Relaxed structures from a DFT study of gaseous SiMe3(OEt); name: ethoxytrimethylsilane

They can include metastable forms and fragments. An ion may have rearranged or come apart. Learned potentials proposed many of the starting structures.

The neutral form of SiMe3(OEt) (5 C, 14 H, 1 O and 1 Si atoms, singlet), relaxed in ωB97X-D3(BJ):
21
pbc="F F F"
Si 0.458 0.701 -0.275
C 1.889 -0.243 -1.025
H 2.759 0.419 -1.161
H 2.207 -1.08 -0.383
H 1.619 -0.654 -2.011
C 0.956 1.329 1.415
H 1.807 2.025 1.332
H 1.265 0.508 2.081
H 0.125 1.867 1.899
C -0.061 2.107 -1.38
H -0.368 1.734 -2.37
H -0.913 2.652 -0.944
H 0.765 2.821 -1.524
C -2.244 -2.132 0.512
C -0.88 -1.472 0.613
O -0.872 -0.279 -0.152
H -3.026 -1.456 0.889
H -2.476 -2.374 -0.537
H -2.27 -3.063 1.101
H -0.646 -1.247 1.671
H -0.097 -2.164 0.248

The cation of SiMe3(OEt) (5 C, 14 H, 1 O and 1 Si atoms, charge +1, doublet), relaxed in ωB97X-D3(BJ):
21
pbc="F F F"
Si 0.356 0.57 0.408
C 1.806 0.151 -0.643
H 2.538 0.973 -0.643
H 2.296 -0.739 -0.212
H 1.527 -0.08 -1.682
C 0.592 1.262 2.09
H 1.282 2.119 2.079
H 1.034 0.472 2.721
H -0.366 1.563 2.539
C -0.48 2.272 -0.639
H -0.67 1.851 -1.632
H -1.357 2.505 -0.025
H 0.395 2.928 -0.533
C -0.928 -2.712 -0.294
C -1.323 -1.314 -0.725
O -0.946 -0.355 0.293
H 0.165 -2.808 -0.197
H -1.396 -2.97 0.667
H -1.268 -3.436 -1.05
H -0.845 -1.035 -1.679
H -2.412 -1.218 -0.841
